Relaxed crystal structures

FeCr2O6 (P42/mnm), relaxed in r2SCAN+U:
{"group": "P4_2/mnm", "cell": {"a": 4.462, "c": 8.794}, "sites": [["Fe", "2a", 0, 0, 0], ["Cr", "4e", 0, 0, 0.3346], ["O", "4f", 0.3118, 0.3118, 0], ["O", "8j", 0.2933, 0.2933, 0.326]]}

Mn3Fe2O8 (C2/m), relaxed in r2SCAN+U:
{"group": "C2/m", "cell": {"a": 10.13, "b": 5.926, "c": 5.997, "beta": 128.62}, "sites": [["Mn", "2b", 0, 0.5, 0], ["Mn", "4e", 0.25, 0.25, 0], ["Fe", "4i", 0.1269, 0, 0.3392], ["O", "4i", 0.2601, 0, 0.7434], ["O", "4i", 0.2496, 0, 0.2005], ["O", "8j", 0.9915, 0.2675, 0.2108]]}

FeRh2O6 (P42/mnm), relaxed in r2SCAN+U:
{"group": "P4_2/mnm", "cell": {"a": 4.498, "c": 9.234}, "sites": [["Fe", "2a", 0, 0, 0], ["Rh", "4e", 0, 0, 0.3323], ["O", "4f", 0.3077, 0.3077, 0], ["O", "8j", 0.3025, 0.3025, 0.3331]]}
